Relaxed surfaces of STl2 (P63/mmc)

Miller indices refer to the conventional cell with roughly a = 4.0 Å, c = 13.8 Å. A slab's termination, or an adsorbate's site, needn't be the most stable one. Unless it was free, the lattice is the bulk crystal's, which may come from another functional.

A (0001) slab (2 S and 4 Tl atoms), relaxed in r2SCAN+rVV10:
6
Lattice="3.9816 0 0 -1.9908 3.4482 0 0 0 24.5222" pbc="T T F"
Tl 0 2.299 7.186
S 0 0 8.971
Tl 0 2.299 10.753
Tl 1.991 1.149 13.77
S 0 0 15.551
Tl 1.991 1.149 17.336

A (31-43) slab (34 S and 68 Tl atoms), relaxed in r2SCAN+rVV10:
102
Lattice="13.7252 0 0 2.8876 14.0625 0 0 0 29.8163" pbc="T T F"
Tl 5.311 5.489 6.901
S 5.729 13.608 7.223
Tl 14.119 9.809 7.375
Tl 3.392 12.203 7.514
Tl 11.04 13.916 7.677
Tl 12.175 5.052 8.033
S 12.261 7.828 7.976
S 4.018 3.339 8.221
Tl 1.555 1.741 8.436
Tl 6.952 11.43 8.387
Tl 8.463 4.273 8.703
S 12.989 12.039 8.812
Tl 11.757 0.181 8.891
Tl 4.871 0.747 8.926
S 4.539 6.868 9.249
Tl 9.751 8.298 9.221
S 9.377 1.746 9.37
Tl 2.178 5.222 9.41
S 4.477 10.925 9.853
Tl 2.482 8.858 10.069
S 10.388 5.606 10.313
Tl 5.519 4.394 10.384
Tl 10.484 12.069 10.422
Tl 12.902 7.373 10.627
S 2.737 0.649 10.968
Tl 5.869 8.584 11.056
Tl 3.269 13.026 11.343
S 11.314 9.611 11.434
Tl 7.38 1.512 11.472
Tl 13.777 11.215 11.451
Tl 6.669 12.137 11.758
Tl 0.861 2.696 11.918
Tl 10.895 1.455 11.964
S 3.245 4.376 12.018
Tl 8.163 5.891 12.175
S 12.064 13.323 12.536
S 3.365 8.305 12.74
Tl 11.496 4.806 12.87
Tl 4.179 1.889 13.1
S 8.928 3.274 13.144
Tl 1.317 6.274 13.179
Tl 9.058 9.551 13.203
S 4.617 12.002 13.725
Tl 4.741 5.954 13.888
Tl 12.454 8.711 13.999
S 10.071 7.011 14.069
Tl 9.575 13.111 14.086
Tl 2.196 10.367 14.273
S 1.686 1.899 14.578
Tl 5.601 9.406 14.574
Tl 16.202 14.033 14.64
Tl 6.969 3.232 15.242
S 10.884 10.738 15.239
Tl 12.981 12.668 15.176
Tl 10.375 2.271 15.544
S 2.499 5.627 15.748
Tl 5.883 13.589 15.73
Tl 13.842 3.927 15.817
Tl 7.829 6.684 15.928
S 7.953 0.636 16.091
Tl 3.512 3.087 16.613
Tl 11.253 6.364 16.638
S 3.642 9.364 16.673
Tl 8.391 10.749 16.716
Tl 14.799 7.832 16.946
S 9.205 4.333 17.076
S 3.394 13.377 17.28
Tl 4.407 6.747 17.641
S 9.326 8.262 17.798
Tl 11.71 9.942 17.898
Tl 15.4 11.183 17.852
Tl 5.901 0.501 18.059
Tl 5.19 11.126 18.344
Tl 12.518 1.423 18.365
S 1.256 3.027 18.382
Tl 12.188 13.675 18.474
Tl 6.701 4.054 18.761
S 9.833 11.989 18.848
Tl 13.393 5.265 19.189
Tl 2.087 0.569 19.394
Tl 7.051 8.244 19.432
S 2.182 7.032 19.504
Tl 10.088 3.78 19.748
S 8.094 1.712 19.963
Tl 10.393 7.416 20.407
S 3.193 10.892 20.446
Tl 2.819 4.34 20.595
S 8.032 5.77 20.567
Tl 7.699 11.891 20.89
Tl 14.538 12.457 20.926
S 13.307 0.599 21.004
Tl 4.107 8.365 21.113
Tl 5.619 1.208 21.429
Tl 11.015 10.897 21.381
S 8.552 9.299 21.595
S 14.034 4.81 21.841
Tl 14.12 7.586 21.784
Tl 4.418 12.784 22.14
Tl 9.178 0.435 22.302
Tl 12.176 2.829 22.441
S 9.729 13.092 22.593
Tl 7.259 7.149 22.916

A (11-24) slab (18 S and 36 Tl atoms), relaxed in r2SCAN+rVV10:
54
Lattice="6.8964 0 0 0 15.3604 0 0 0 31.5643" pbc="T T F"
Tl 1.658 1.4 7.734
S 6.733 3.343 8.487
Tl 5.431 0.704 8.871
Tl 1.446 8.112 8.884
Tl 2.086 4.693 9.236
S 3.57 9.567 9.946
S 3.273 2.204 9.994
Tl 4.746 6.974 10.445
Tl 2.269 14.685 10.508
Tl 5.698 3.464 11.063
Tl 1.534 10.981 11.084
S 6.808 0.691 11.438
S 0.205 8.426 11.483
Tl 5.675 13.416 11.995
Tl 1.204 5.799 12.248
Tl 4.781 9.827 12.511
Tl 2.11 2.22 12.599
S 3.544 7.156 13.136
S 3.387 14.95 13.098
Tl 5.711 1.009 14.077
Tl 2.439 12.409 14.065
Tl 4.527 4.704 14.241
Tl 1.314 8.739 14.161
S 6.867 13.702 14.611
S 0.06 6.169 14.829
Tl 2.077 0.168 15.659
Tl 4.72 7.922 15.73
Tl 5.625 11.446 15.835
Tl 1.371 3.84 15.905
S 3.388 13.199 16.735
S 3.478 5.665 16.953
Tl 5.818 14.663 17.324
Tl 2.135 10.628 17.403
Tl 4.634 2.999 17.487
Tl 1.009 6.959 17.499
S 6.8 12.212 18.428
S 0.061 4.418 18.466
Tl 1.338 1.788 18.966
Tl 5.564 9.541 19.053
Tl 2.244 13.569 19.317
Tl 4.67 5.952 19.57
S 3.536 3.316 20.126
S 3.243 10.942 20.081
Tl 4.646 0.543 20.501
Tl 1.914 8.387 20.48
Tl 1.179 4.683 21.057
Tl 5.598 12.394 21.119
S 0.175 1.804 21.571
S 6.775 9.801 21.618
Tl 1.363 14.675 22.329
Tl 4.913 3.304 22.693
Tl 2.002 11.256 22.68
S 3.612 0.665 23.077
Tl 1.79 2.607 23.83

A (11-22) slab (12 S and 24 Tl atoms), relaxed in r2SCAN+rVV10:
36
Lattice="6.8964 0 0 0 13.7252 0 0 0 24.9572" pbc="T T F"
Tl 2.072 0.252 7.254
Tl 1.377 7.115 7.254
S 0.015 2.039 7.781
S 3.433 8.902 7.781
Tl 1.997 3.737 8.543
Tl 1.451 10.6 8.543
Tl 4.645 6.547 8.938
Tl 5.7 13.41 8.938
S 3.397 1.417 9.516
S 0.051 8.28 9.516
Tl 5.697 3.004 10.175
Tl 4.647 9.866 10.175
Tl 0.982 6.011 11.103
Tl 2.466 12.873 11.103
S 0.013 0.573 11.468
S 3.435 7.436 11.468
Tl 2.192 2.549 11.991
Tl 1.256 9.412 11.991
Tl 4.705 5.401 12.966
Tl 5.64 12.263 12.966
S 3.461 0.514 13.489
S 6.883 7.377 13.489
Tl 5.914 1.939 13.854
Tl 4.431 8.802 13.854
Tl 1.199 4.946 14.782
Tl 2.249 11.809 14.782
S 3.499 6.533 15.441
S 6.845 13.395 15.441
Tl 2.252 1.403 16.019
Tl 1.196 8.265 16.019
Tl 4.899 4.213 16.414
Tl 5.445 11.075 16.414
S 6.881 5.911 17.176
S 3.463 12.774 17.176
Tl 5.52 0.835 17.703
Tl 4.825 7.698 17.703

A (21-33) slab (28 S and 56 Tl atoms), relaxed in r2SCAN+rVV10:
84
Lattice="10.5344 0 0 0.7525 13.7046 0 0 0 31.8609" pbc="T T F"
Tl 0.916 7.303 7.392
S 9.781 1.995 7.546
Tl 1.385 0.324 7.704
S 2.948 8.929 8.267
Tl 8.815 13.578 8.441
Tl 7.849 6.411 8.628
Tl 0.911 3.856 8.667
Tl 0.985 10.784 8.686
S 6.01 1.858 8.813
S 9.714 8.577 9.354
Tl 7.317 10.077 9.524
Tl 3.675 6.359 9.578
Tl 8.27 3.054 9.75
Tl 5.237 13.423 9.775
S 2.256 1.773 10.104
S 6.116 7.609 10.506
Tl 3.887 9.695 10.803
Tl 4.704 3.041 10.973
S 9.077 0.575 11.187
Tl 10.353 6.234 11.159
Tl 1.834 13.041 11.291
S 2.253 7.483 11.874
Tl 10.709 9.623 12.006
Tl 0.488 2.689 12.21
Tl 8.181 12.224 12.215
Tl 6.993 5.504 12.324
S 5.306 0.517 12.481
Tl 6.499 8.952 13.163
S 9.047 7.724 13.291
Tl 7.678 1.845 13.391
Tl 2.901 5.13 13.478
Tl 4.448 12.147 13.625
S 1.555 0.593 13.857
S 5.256 6.546 14.345
Tl 3.077 8.573 14.445
Tl 3.979 1.836 14.708
Tl 9.597 5.225 14.812
S 9.045 13.019 14.819
Tl 1.06 11.803 14.913
S 1.461 6.515 15.646
Tl 10.28 1.497 15.877
Tl 9.933 8.609 15.873
Tl 6.274 4.399 15.984
Tl 7.373 10.992 15.988
S 5.311 13.086 16.214
Tl 5.712 7.798 16.948
Tl 6.957 0.671 17.048
S 8.262 6.582 17.042
Tl 2.041 4.06 17.153
Tl 3.695 11.028 17.415
S 1.516 13.055 17.516
S 4.465 5.303 18.004
Tl 2.324 7.453 18.236
Tl 3.119 0.766 18.383
Tl 8.876 4.051 18.47
S 8.26 11.877 18.57
Tl 10.807 10.649 18.698
S 0.714 5.379 19.38
Tl 9.561 0.392 19.537
Tl 9.126 7.377 19.646
Tl 5.532 3.207 19.651
Tl 6.597 9.978 19.855
S 4.519 12.118 19.987
Tl 4.939 6.56 20.57
S 7.477 5.321 20.674
Tl 6.953 13.367 20.701
Tl 1.315 2.855 20.888
Tl 2.885 9.905 21.058
S 11.191 11.992 21.355
S 3.764 4.123 21.757
Tl 8.284 2.842 22.111
Tl 1.535 6.178 22.086
Tl 9.989 9.524 22.337
Tl 3.097 13.242 22.283
S 7.592 11.024 22.507
S 10.544 4.038 23.048
Tl 5.108 2.041 23.194
Tl 5.787 8.817 23.175
Tl 9.458 13.19 23.233
Tl 8.492 6.022 23.42
S 3.824 10.672 23.594
Tl 4.634 5.572 24.156
S 6.773 3.901 24.315
Tl 5.856 12.298 24.469

A (11-23) slab (12 S and 24 Tl atoms), relaxed in r2SCAN+rVV10:
36
Lattice="6.8964 0 0 3.4482 14.4291 0 0 0 25.8388" pbc="T T F"
Tl 1.93 1.281 7.552
S 7.021 3.309 8.127
Tl 8.298 8.199 8.345
Tl 2.35 4.757 8.75
S 3.463 9.934 8.915
Tl 5.774 0.803 9.031
Tl 8.24 11.586 9.592
S 3.507 2.328 9.737
Tl 4.745 7.571 9.962
Tl 5.827 3.976 10.567
Tl 5.631 14.211 10.746
S 7.027 9.225 10.772
Tl 4.614 10.769 11.375
S 6.847 1.426 11.69
Tl 8.178 6.662 11.69
Tl 2.343 2.944 12.345
Tl 9.144 13.293 12.498
S 3.525 8.301 12.585
S 3.371 0.36 13.254
Tl 8.097 9.797 13.341
Tl 4.554 5.717 13.493
Tl 5.615 1.999 14.149
S 6.946 7.235 14.149
Tl 5.73 12.321 14.464
Tl 4.713 8.879 15.093
S 3.318 13.865 15.067
Tl 7.966 4.685 15.272
Tl 2.152 1.09 15.876
S 3.389 6.333 16.102
Tl 9 11.504 16.247
Tl 8.019 7.858 16.808
S 6.881 13.156 16.924
Tl 4.547 3.904 17.089
Tl 5.494 0.462 17.493
S 6.772 5.352 17.712
Tl 4.966 7.38 18.287

A (11-21) slab (18 S and 36 Tl atoms), relaxed in r2SCAN+rVV10:
54
Lattice="6.8964 0 0 3.4482 13.285 0 0 0 31.6634" pbc="T T F"
Tl 1.833 1.641 7.565
S 6.802 3.61 7.607
Tl 2.115 5.287 7.744
Tl 5.006 7.871 8.271
S 6.889 9.939 8.583
Tl 5.513 1.342 8.972
Tl 4.726 11.521 9.054
S 3.347 3.238 9.426
Tl 5.756 4.752 9.895
Tl 8 7.688 10.029
S 3.486 9.177 10.318
Tl 8.183 11.108 10.785
Tl 2.45 0.97 11.133
S 6.859 2.38 11.362
Tl 2.095 4.431 11.723
Tl 4.492 7.307 12.293
S 6.918 8.885 12.398
Tl 4.714 10.844 12.501
Tl 5.716 0.546 13.222
S 3.456 2.448 13.387
Tl 5.823 4.104 13.529
Tl 8.222 7.07 14.176
S 3.459 9.211 14.412
Tl 7.876 10.6 14.613
Tl 2.196 0.271 14.932
S 6.905 2.168 15.351
Tl 2.368 3.749 15.735
Tl 4.528 6.851 15.928
S 6.887 8.432 16.313
Tl 4.7 10.329 16.731
Tl 5.917 0 17.05
S 3.437 1.389 17.252
Tl 5.57 3.53 17.488
Tl 7.97 6.496 18.135
S 3.441 8.152 18.277
Tl 8.077 10.054 18.442
Tl 5.631 13.041 19.162
S 6.875 1.715 19.265
Tl 2.405 3.293 19.37
Tl 4.801 6.169 19.941
S 6.934 8.22 20.302
Tl 4.446 9.63 20.53
Tl 9.058 12.777 20.878
S 3.41 1.423 21.346
Tl 5.793 2.912 21.634
Tl 8.037 5.849 21.769
S 3.55 7.362 22.238
Tl 5.618 12.364 22.61
Tl 8.28 9.258 22.692
S 6.904 0.661 23.081
Tl 1.89 2.729 23.392
Tl 4.782 5.313 23.919
S 6.99 6.99 24.057
Tl 5.063 8.959 24.098

A (10-11) slab (10 S and 20 Tl atoms), relaxed in r2SCAN+rVV10 with the first 12 atoms held:
30
Lattice="3.9816 0 0 1.9908 13.5801 0 0 0 30.7291" pbc="T T F"
S 1.991 0.55 12.863
Tl 3.982 5.475 12.968
Tl 1.991 12.119 13.524
Tl 3.982 8.913 13.87
Tl 3.982 1.977 14.426
S 1.991 6.902 14.531
S 1.991 13.254 16.198
Tl 1.991 4.599 16.303
Tl 3.982 11.243 16.859
Tl 1.991 8.037 17.206
Tl 1.991 1.101 17.761
S 3.982 6.026 17.866
Tl 3.982 7.413 6.196
S 1.991 8.288 7.885
Tl 3.982 4.223 8.135
S 3.982 2.001 9.588
Tl 1.991 6.36 9.782
Tl 3.982 13.446 10.005
Tl 1.991 9.836 10.23
S 3.982 7.795 11.173
Tl 1.991 3.08 11.415
Tl 3.982 3.496 19.314
S 3.982 12.361 19.557
Tl 1.991 10.32 20.499
Tl 3.982 6.71 20.725
Tl 3.982 0.216 20.947
S 1.991 4.574 21.141
Tl 1.991 2.352 22.594
S 1.991 11.868 22.844
Tl 3.982 12.743 24.533
